Relaxed crystal structures

Tl2PbS2 (P-3m1), relaxed in r2SCAN+rVV10:
{"group": "P-3m1", "cell": {"a": 4.147, "c": 9.602}, "sites": [["Tl", "2d", "1/3", "2/3", 0.3543], ["Pb", "1a", 0, 0, 0], ["S", "2d", "1/3", "2/3", 0.8198]]}

Tl2TiS3 (C2/c), relaxed in r2SCAN+rVV10:
{"group": "C2/c", "cell": {"a": 11.203, "b": 8.43, "c": 6.517, "beta": 92.69}, "sites": [["Tl", "8f", 0.1527, 0.1612, 0.2163], ["Ti", "4e", 0, 0.5785, 0.25], ["S", "4e", 0, 0.8399, 0.25], ["S", "8f", 0.1452, 0.4898, 0.5019]]}

Tl2Ni3S4 (Fmmm), relaxed in r2SCAN+rVV10:
{"group": "Fmmm", "cell": {"a": 5.769, "b": 10.006, "c": 12.4}, "sites": [["Tl", "8i", 0, 0, 0.3494], ["Ni", "4a", 0, 0, 0], ["Ni", "8e", 0.25, 0.25, 0], ["S", "16m", 0, 0.1661, 0.1157]]}

Tl2Pd3S4 (Fmmm), relaxed in r2SCAN+rVV10:
{"group": "Fmmm", "cell": {"a": 6.076, "b": 10.855, "c": 11.891}, "sites": [["Tl", "8i", 0, 0, 0.3544], ["Pd", "4a", 0, 0, 0], ["Pd", "8e", 0.25, 0.25, 0], ["S", "16m", 0, 0.1634, 0.1295]]}

Tl2Ag2TiS4 (P42/mcm), relaxed in r2SCAN+rVV10:
{"group": "P4_2/mcm", "cell": {"a": 5.869, "c": 12.898}, "sites": [["Tl", "4i", 0.2465, 0.2465, 0], ["Ag", "4e", 0, 0.5, 0.25], ["Ti", "2b", 0, 0, 0.25], ["S", "8o", 0.2173, 0.2173, 0.3596]]}

LiTl2NbS4 (Fddd), relaxed in r2SCAN+rVV10:
{"group": "Fddd", "origin": 2, "cell": {"a": 5.946, "b": 12.869, "c": 22.157}, "sites": [["Li", "8a", 0.125, 0.125, 0.125], ["Tl", "16g", 0.125, 0.125, 0.4482], ["Nb", "8b", 0.125, 0.125, 0.625], ["S", "32h", 0.0993, 0.2744, 0.934]]}

Tl2AgNbS4 (Fddd), relaxed in r2SCAN+rVV10:
{"group": "Fddd", "origin": 2, "cell": {"a": 5.909, "b": 13.043, "c": 22.056}, "sites": [["Tl", "16g", 0.125, 0.125, 0.4464], ["Ag", "8a", 0.125, 0.125, 0.125], ["Nb", "8b", 0.125, 0.125, 0.625], ["S", "32h", 0.0884, 0.2715, 0.9363]]}
